Relaxed surfaces of Th4Pd15Tl (P4/mmm)

Miller indices refer to the conventional cell with roughly a = 4.2 Å, c = 20.9 Å. A slab's termination, or an adsorbate's site, needn't be the most stable one. Unless it was free, the lattice is the bulk crystal's, which may come from another functional.

A (115) slab (60 Pd, 16 Th and 4 Tl atoms), relaxed in r2SCAN:
80
Lattice="5.9087 0 0 2.9544 25.4329 0 0 0 23.0195" pbc="T T F"
Th 5.908 3.286 7.81
Th 2.954 8.435 7.83
Th 5.909 13.588 7.845
Th 2.955 18.769 7.859
Tl 5.908 23.699 7.862
Pd 1.433 0.81 7.964
Pd 4.474 0.809 7.965
Pd 2.954 3.348 7.959
Pd 1.484 5.884 7.956
Pd 4.424 5.885 7.956
Pd 5.908 8.436 7.964
Pd 1.471 10.987 7.972
Pd 4.437 10.987 7.972
Pd 2.955 13.549 7.972
Pd 4.432 16.081 7.979
Pd 7.386 16.082 7.979
Pd 5.909 18.636 7.956
Pd 4.442 21.124 8.099
Pd 7.375 21.124 8.099
Pd 2.954 23.689 8.133
Th 2.954 1.559 10.229
Th 5.908 6.714 10.241
Pd 5.908 1.647 10.297
Pd 1.461 4.161 10.295
Pd 4.447 4.162 10.295
Pd 2.954 6.748 10.302
Pd 1.496 9.269 10.307
Pd 4.413 9.269 10.307
Th 2.955 11.846 10.254
Pd 5.909 11.859 10.308
Pd 4.451 14.375 10.317
Pd 7.367 14.375 10.317
Pd 2.954 16.945 10.297
Th 5.909 16.992 10.29
Pd 4.401 19.439 10.32
Pd 7.416 19.439 10.32
Tl 2.954 21.982 10.37
Pd 5.908 22 10.365
Pd 4.449 24.512 10.351
Pd 7.368 24.512 10.351
Tl 5.909 20.304 12.649
Pd 1.458 2.478 12.703
Pd 4.45 2.478 12.703
Pd 5.908 4.994 12.712
Pd 1.496 7.584 12.713
Pd 4.413 7.584 12.713
Pd 2.955 10.105 12.718
Pd 4.448 12.692 12.724
Pd 7.371 12.692 12.724
Pd 5.909 15.206 12.722
Pd 4.414 17.774 12.669
Pd 7.404 17.775 12.669
Pd 2.955 20.286 12.655
Pd 4.462 22.847 12.699
Pd 7.356 22.847 12.699
Th 2.954 25.294 12.73
Pd 5.909 25.341 12.722
Th 2.954 5.007 12.765
Th 5.909 10.139 12.779
Th 2.955 15.294 12.791
Pd 5.909 18.597 14.886
Pd 4.422 21.162 14.92
Pd 7.397 21.162 14.92
Pd 1.477 0.772 15.041
Pd 4.431 0.771 15.041
Pd 2.954 3.304 15.048
Pd 1.471 5.866 15.047
Pd 4.437 5.866 15.047
Pd 5.909 8.417 15.055
Pd 1.485 10.969 15.063
Pd 4.425 10.969 15.063
Pd 2.955 13.505 15.06
Pd 4.475 16.044 15.055
Pd 7.344 16.044 15.055
Pd 2.954 23.65 15.063
Th 5.908 3.265 15.175
Th 2.955 8.418 15.19
Th 5.909 13.567 15.209
Tl 2.955 18.587 15.157
Th 5.908 23.517 15.161

A (115) slab with H added as an adsorbate (1 H, 60 Pd, 16 Th and 4 Tl atoms), relaxed in r2SCAN with the first 40 atoms held:
81
Lattice="5.9087 0 0 2.9544 25.4329 0 0 0 23.0195" pbc="T T F"
Th 5.908 3.286 6.56
Th 2.954 8.435 6.58
Th 5.909 13.588 6.595
Th 2.955 18.769 6.609
Tl 5.908 23.699 6.612
Pd 1.433 0.81 6.714
Pd 4.474 0.809 6.715
Pd 2.954 3.348 6.709
Pd 1.484 5.884 6.706
Pd 4.424 5.885 6.706
Pd 5.908 8.436 6.714
Pd 1.471 10.987 6.722
Pd 4.437 10.987 6.722
Pd 2.955 13.549 6.722
Pd 4.432 16.081 6.729
Pd 7.386 16.082 6.729
Pd 5.909 18.636 6.706
Pd 4.442 21.124 6.849
Pd 7.375 21.124 6.849
Pd 2.954 23.689 6.883
Th 2.954 1.559 8.979
Pd 5.908 1.647 9.047
Pd 1.461 4.161 9.045
Pd 4.447 4.162 9.045
Th 5.908 6.714 8.991
Th 2.955 11.846 9.004
Pd 2.954 16.945 9.047
Th 5.909 16.992 9.04
Pd 2.954 6.748 9.052
Pd 1.496 9.269 9.057
Pd 4.413 9.269 9.057
Pd 5.909 11.859 9.058
Pd 4.451 14.375 9.067
Pd 7.367 14.375 9.067
Pd 4.401 19.439 9.07
Pd 7.416 19.439 9.07
Tl 2.954 21.982 9.12
Pd 5.908 22 9.115
Pd 4.449 24.512 9.101
Pd 7.368 24.512 9.101
Pd 1.456 2.478 11.449
Pd 4.42 17.779 11.426
Pd 7.395 17.778 11.426
Pd 2.952 20.297 11.424
Tl 5.906 20.295 11.395
Pd 4.449 2.479 11.451
Th 2.952 5.015 11.518
Pd 5.907 4.996 11.46
Pd 1.495 7.589 11.463
Pd 4.412 7.589 11.463
Pd 2.954 10.109 11.469
Th 5.908 10.146 11.53
Pd 4.445 12.696 11.474
Pd 7.369 12.698 11.474
Pd 5.907 15.212 11.473
Th 2.953 15.3 11.545
Pd 4.459 22.833 11.46
Pd 7.355 22.833 11.461
Th 2.953 25.295 11.479
Pd 5.907 25.34 11.465
Pd 5.908 18.618 13.701
Pd 4.444 21.127 13.728
Pd 7.371 21.125 13.726
Pd 1.475 0.775 13.792
Pd 4.431 0.774 13.794
Pd 2.952 3.308 13.799
Pd 1.467 5.868 13.8
Pd 4.438 5.868 13.799
Pd 5.908 8.419 13.805
Pd 1.485 10.97 13.815
Pd 4.422 10.97 13.815
Pd 2.953 13.502 13.81
Pd 4.476 16.05 13.799
Pd 7.335 16.051 13.799
Pd 2.953 23.629 13.798
Th 5.905 3.271 13.921
Th 2.954 8.418 13.943
Tl 2.956 18.581 13.918
Th 5.908 23.561 13.885
Th 5.908 13.567 13.961
H 5.905 20.285 14.539

A (115) slab with H added as an adsorbate (1 H, 60 Pd, 16 Th and 4 Tl atoms), relaxed in r2SCAN with the first 40 atoms held:
81
Lattice="5.9087 0 0 2.9544 25.4329 0 0 0 23.0195" pbc="T T F"
Th 5.908 3.286 6.56
Th 2.954 8.435 6.58
Th 5.909 13.588 6.595
Th 2.955 18.769 6.609
Tl 5.908 23.699 6.612
Pd 1.433 0.81 6.714
Pd 4.474 0.809 6.715
Pd 2.954 3.348 6.709
Pd 1.484 5.884 6.706
Pd 4.424 5.885 6.706
Pd 5.908 8.436 6.714
Pd 1.471 10.987 6.722
Pd 4.437 10.987 6.722
Pd 2.955 13.549 6.722
Pd 4.432 16.081 6.729
Pd 7.386 16.082 6.729
Pd 5.909 18.636 6.706
Pd 4.442 21.124 6.849
Pd 7.375 21.124 6.849
Pd 2.954 23.689 6.883
Th 2.954 1.559 8.979
Pd 5.908 1.647 9.047
Pd 1.461 4.161 9.045
Pd 4.447 4.162 9.045
Th 5.908 6.714 8.991
Th 2.955 11.846 9.004
Pd 2.954 16.945 9.047
Th 5.909 16.992 9.04
Pd 2.954 6.748 9.052
Pd 1.496 9.269 9.057
Pd 4.413 9.269 9.057
Pd 5.909 11.859 9.058
Pd 4.451 14.375 9.067
Pd 7.367 14.375 9.067
Pd 4.401 19.439 9.07
Pd 7.416 19.439 9.07
Tl 2.954 21.982 9.12
Pd 5.908 22 9.115
Pd 4.449 24.512 9.101
Pd 7.368 24.512 9.101
Pd 4.411 17.779 11.421
Pd 7.405 17.778 11.421
Pd 2.954 20.283 11.401
Tl 5.907 20.301 11.395
Pd 1.451 2.476 11.464
Pd 4.454 2.476 11.466
Th 2.952 5.012 11.513
Pd 5.907 4.999 11.46
Pd 1.496 7.586 11.466
Pd 4.411 7.586 11.465
Pd 2.954 10.107 11.468
Th 5.908 10.146 11.527
Pd 4.446 12.695 11.475
Pd 7.369 12.696 11.474
Pd 5.907 15.213 11.475
Th 2.953 15.296 11.545
Pd 4.451 22.852 11.453
Pd 7.364 22.853 11.453
Th 2.952 25.303 11.455
Pd 5.907 25.338 11.493
Pd 5.909 18.594 13.633
Pd 4.411 21.152 13.674
Pd 7.408 21.151 13.671
Pd 1.476 0.765 13.82
Pd 4.43 0.766 13.822
Pd 2.954 3.3 13.807
Pd 1.472 5.868 13.803
Pd 4.434 5.868 13.801
Pd 5.908 8.421 13.804
Pd 1.484 10.972 13.814
Pd 4.423 10.971 13.814
Pd 2.952 13.508 13.815
Pd 4.471 16.039 13.813
Pd 7.341 16.04 13.813
Pd 2.954 23.644 13.845
Th 5.908 3.329 13.92
Th 2.954 8.432 13.942
Tl 2.956 18.555 13.939
Th 5.908 23.458 13.885
Th 5.907 13.569 13.962
H 2.952 25.329 14.608

A (115) slab with H added as an adsorbate (1 H, 60 Pd, 16 Th and 4 Tl atoms), relaxed in r2SCAN with the first 40 atoms held:
81
Lattice="5.9087 0 0 2.9544 25.4329 0 0 0 23.0195" pbc="T T F"
Th 5.908 3.286 6.56
Th 2.954 8.435 6.58
Th 5.909 13.588 6.595
Th 2.955 18.769 6.609
Tl 5.908 23.699 6.612
Pd 1.433 0.81 6.714
Pd 4.474 0.809 6.715
Pd 2.954 3.348 6.709
Pd 1.484 5.884 6.706
Pd 4.424 5.885 6.706
Pd 5.908 8.436 6.714
Pd 1.471 10.987 6.722
Pd 4.437 10.987 6.722
Pd 2.955 13.549 6.722
Pd 4.432 16.081 6.729
Pd 7.386 16.082 6.729
Pd 5.909 18.636 6.706
Pd 4.442 21.124 6.849
Pd 7.375 21.124 6.849
Pd 2.954 23.689 6.883
Th 2.954 1.559 8.979
Pd 5.908 1.647 9.047
Pd 1.461 4.161 9.045
Pd 4.447 4.162 9.045
Th 5.908 6.714 8.991
Th 2.955 11.846 9.004
Pd 2.954 16.945 9.047
Th 5.909 16.992 9.04
Pd 2.954 6.748 9.052
Pd 1.496 9.269 9.057
Pd 4.413 9.269 9.057
Pd 5.909 11.859 9.058
Pd 4.451 14.375 9.067
Pd 7.367 14.375 9.067
Pd 4.401 19.439 9.07
Pd 7.416 19.439 9.07
Tl 2.954 21.982 9.12
Pd 5.908 22 9.115
Pd 4.449 24.512 9.101
Pd 7.368 24.512 9.101
Pd 4.414 17.778 11.422
Pd 7.408 17.779 11.422
Pd 2.961 20.285 11.403
Tl 5.91 20.301 11.397
Pd 1.444 2.472 11.47
Pd 4.445 2.481 11.46
Th 2.946 5.013 11.515
Pd 5.902 4.998 11.462
Pd 1.493 7.587 11.466
Pd 4.408 7.587 11.466
Pd 2.953 10.107 11.468
Th 5.907 10.146 11.529
Pd 4.445 12.695 11.475
Pd 7.369 12.696 11.474
Pd 5.908 15.213 11.476
Th 2.954 15.297 11.547
Pd 4.455 22.852 11.455
Pd 7.372 22.851 11.457
Th 2.949 25.306 11.459
Pd 5.899 25.333 11.483
Pd 5.912 18.594 13.638
Pd 7.418 21.137 13.672
Pd 4.425 21.158 13.68
Pd 1.456 0.789 13.821
Pd 4.401 0.784 13.776
Pd 2.94 3.309 13.809
Pd 1.465 5.87 13.804
Pd 4.428 5.869 13.802
Pd 5.905 8.421 13.805
Pd 1.482 10.974 13.816
Pd 4.421 10.972 13.815
Pd 2.952 13.508 13.817
Pd 4.472 16.04 13.816
Pd 7.343 16.041 13.816
Pd 2.93 23.644 13.841
Th 5.893 3.321 13.929
Th 2.95 8.431 13.943
Tl 2.959 18.556 13.938
Th 5.919 23.464 13.884
Th 5.907 13.57 13.964
H 3.601 24.977 14.802
